Relaxed crystal structures

Ca3Mg2Au2P4 (P-3m1), relaxed in HSE06:
{"group": "P-3m1", "cell": {"a": 4.254, "c": 14.872}, "sites": [["Ca", "1a", 0, 0, 0], ["Ca", "2c", 0, 0, 0.2661], ["Mg", "2d", "1/3", "2/3", 0.437], ["Au", "2d", "1/3", "2/3", 0.867], ["P", "2d", "1/3", "2/3", 0.1344], ["P", "2d", "1/3", "2/3", 0.6148]]}

Ca3AsP2 (P-62m), relaxed in HSE06:
{"group": "P-62m", "cell": {"a": 7.736, "c": 5.775}, "sites": [["Ca", "3f", 0.3187, 0, 0], ["Ca", "3g", 0.6408, 0, 0.5], ["As", "2e", 0, 0, 0.2866], ["P", "4h", "1/3", "2/3", 0.2003]]}
